Relaxed surfaces of V9Te8 (P1)

Miller indices refer to the conventional cell with roughly a = 7.2 Å, b = 7.4 Å, c = 7.8 Å, alpha = 74.8°, beta = 74.6°, gamma = 89.8°. A slab's termination, or an adsorbate's site, needn't be the most stable one. Unless it was free, the lattice is the bulk crystal's, which may come from another functional.

A (1-10) slab (48 Te and 54 V atoms), relaxed in r2SCAN+rVV10 with the first 48 atoms held:
102
Lattice="7.8536 0 0 -0.1293 19.7658 0 0 0 29.8722" pbc="T T F"
V 5.913 7.838 11.702
V 5.849 17.721 11.702
V 1.937 7.88 11.807
V 1.873 17.763 11.807
Te 5.914 2.707 12.227
Te 5.85 12.59 12.227
Te 1.985 2.541 12.252
Te 1.921 12.423 12.252
Te 0.044 6.077 12.698
Te 3.901 6.211 12.684
Te -0.02 15.96 12.698
Te 3.836 16.093 12.684
V 4.01 0.903 13.076
V 3.946 10.786 13.076
V 3.921 3.743 13.863
V 3.857 13.626 13.863
V 0.078 3.432 14.056
V 0.013 13.315 14.056
Te 5.88 9.174 14.213
Te 5.816 19.057 14.213
Te 1.99 9.188 14.26
Te 1.925 19.071 14.26
V 2.286 1.977 14.932
V 5.66 1.981 14.902
V 2.222 11.86 14.932
V 5.595 11.864 14.902
Te 5.917 4.682 15.567
Te 5.853 14.565 15.567
Te 2.038 4.688 15.677
Te 1.973 14.571 15.677
V 0.037 0.485 15.774
V -0.027 10.368 15.774
V 4.026 0.129 15.959
V 3.962 10.012 15.959
V 0.075 2.99 16.649
V 0.011 12.873 16.649
V 3.953 3.032 16.754
V 3.889 12.915 16.754
Te 3.937 7.575 17.199
Te 0.012 7.742 17.174
Te 3.872 17.458 17.199
Te -0.053 17.625 17.174
Te 2.06 1.229 17.645
Te 5.917 1.362 17.631
Te 1.995 11.112 17.645
Te 5.852 11.245 17.631
V 5.961 5.937 18.023
V 5.897 15.82 18.023
Te 0.036 7.498 7.291
Te 3.871 7.564 7.305
Te -0.029 17.38 7.291
Te 3.807 17.447 7.305
V 1.979 5.759 8.174
V 1.915 15.642 8.174
V 1.924 8.489 8.959
V 1.859 18.372 8.959
V 5.914 8.091 9.147
V 5.849 17.974 9.147
Te 0.073 4.13 9.248
Te 3.888 4.14 9.223
Te 0.008 14.013 9.248
Te 3.823 14.023 9.223
V 0.295 6.767 9.967
V 3.605 6.79 9.965
V 0.23 16.65 9.967
V 3.541 16.673 9.965
Te 0.008 9.518 10.637
Te 3.933 9.544 10.551
Te -0.057 19.401 10.637
Te 3.869 19.427 10.551
V 5.872 5.291 10.825
V 5.807 15.173 10.825
V 1.998 4.967 11.016
V 1.933 14.85 11.016
V 5.9 8.805 18.808
V 5.836 18.688 18.808
V 2.007 8.48 19.001
V 1.942 18.363 19.001
Te 0.04 4.284 19.201
Te -0.025 14.167 19.201
Te 3.99 4.284 19.252
Te 3.925 14.166 19.252
V 4.268 7.013 19.878
V 7.601 7.025 19.854
V 4.204 16.896 19.878
V 7.537 16.908 19.854
V 2.002 5.636 20.583
V 1.937 15.519 20.583
Te -0.002 9.717 20.659
Te 3.992 9.709 20.685
Te -0.067 19.6 20.659
Te 3.927 19.592 20.685
V 5.951 5.241 20.835
V 5.887 15.124 20.835
V 2 7.936 21.479
V 1.935 17.819 21.479
V 5.934 7.963 21.606
V 5.869 17.846 21.606
Te 0.049 6.213 22.563
Te 3.968 6.207 22.566
Te -0.016 16.096 22.563
Te 3.903 16.09 22.566

A (201) slab (48 Te and 54 V atoms), relaxed in r2SCAN+rVV10 with the first 42 atoms held:
102
Lattice="14.4281 0 0 3.8351 14.978 0 0 0 26.6637" pbc="T T F"
V 2.74 2.908 11.121
V 9.955 2.908 11.121
V 7.572 1.672 11.179
V 14.786 1.672 11.179
V 9.18 14.956 11.564
V 16.394 14.956 11.564
Te 2.658 5.575 11.9
Te 9.872 5.575 11.9
V 7.486 4.226 12.134
V 14.7 4.226 12.134
Te 5.219 11.862 12.087
Te 12.433 11.862 12.087
Te 5.213 2.733 12.277
Te 12.427 2.733 12.277
V 2.987 10.295 12.252
V 10.202 10.295 12.252
Te 7.798 8.968 12.559
Te 15.012 8.968 12.559
V 5.114 14.537 12.812
V 12.328 14.537 12.812
V 7.7 11.613 13.209
V 14.914 11.613 13.209
V 10.132 12.87 13.218
V 17.346 12.87 13.218
Te 1.646 2.233 13.594
Te 8.86 2.233 13.594
V 6.418 0.799 13.848
V 13.632 0.799 13.848
Te 4.25 8.549 13.972
Te 11.464 8.549 13.972
Te 7.832 14.312 13.996
Te 15.046 14.312 13.996
Te 6.668 5.638 14.387
Te 13.882 5.638 14.387
V 9.213 9.999 14.732
V 16.427 9.999 14.732
V 4.381 11.235 14.674
V 11.595 11.235 14.674
V 6.986 8.305 15.118
V 14.2 8.305 15.118
Te 4.299 13.902 15.453
Te 11.513 13.902 15.453
Te 7.22 3.945 7.26
Te 14.434 3.945 7.26
V 7.982 6.431 8.174
V 15.196 6.431 8.174
Te 3.552 3.472 8.433
Te 10.766 3.472 8.433
Te 2.676 8.367 8.458
Te 9.89 8.367 8.458
V 1.273 2.025 8.78
V 8.487 2.025 8.78
Te 6.188 0.655 8.997
Te 13.402 0.655 8.997
V 3.436 5.985 9.393
V 10.65 5.985 9.393
V 6.01 3.305 9.66
V 13.224 3.305 9.66
V 1.246 4.5 9.72
V 8.46 4.5 9.72
Te 6.142 6.07 10.327
Te 13.356 6.07 10.327
Te 2.61 0.23 10.391
Te 9.824 0.23 10.391
V 8.535 7.334 10.485
V 15.749 7.334 10.485
Te 8.89 12.216 10.828
Te 16.104 12.216 10.828
Te 3.031 5.221 15.595
Te 10.245 5.221 15.595
V 9.164 12.496 15.565
V 16.378 12.496 15.565
V 8.012 3.63 15.807
V 15.226 3.63 15.807
Te 6.856 11.073 15.9
Te 14.07 11.073 15.9
Te 5.605 2.276 16.145
Te 12.819 2.276 16.145
V 2.944 7.88 16.35
V 10.158 7.88 16.35
V 5.488 4.921 16.76
V 12.702 4.921 16.76
V 7.941 6.202 16.758
V 15.155 6.202 16.758
Te 3.185 10.62 17.201
Te 10.399 10.62 17.201
V 8.086 9.016 17.288
V 15.301 9.016 17.288
Te 5.642 7.694 17.546
Te 12.856 7.694 17.546
Te 2.055 1.995 17.701
Te 9.269 1.995 17.701
V 7.066 3.402 18.114
V 14.28 3.402 18.114
V 2.358 4.59 18.151
V 9.572 4.59 18.151
V 6.986 5.859 18.999
V 14.2 5.859 18.999
Te 2.107 7.223 19.05
Te 9.321 7.223 19.05
Te 4.851 4.316 19.456
Te 12.065 4.316 19.456
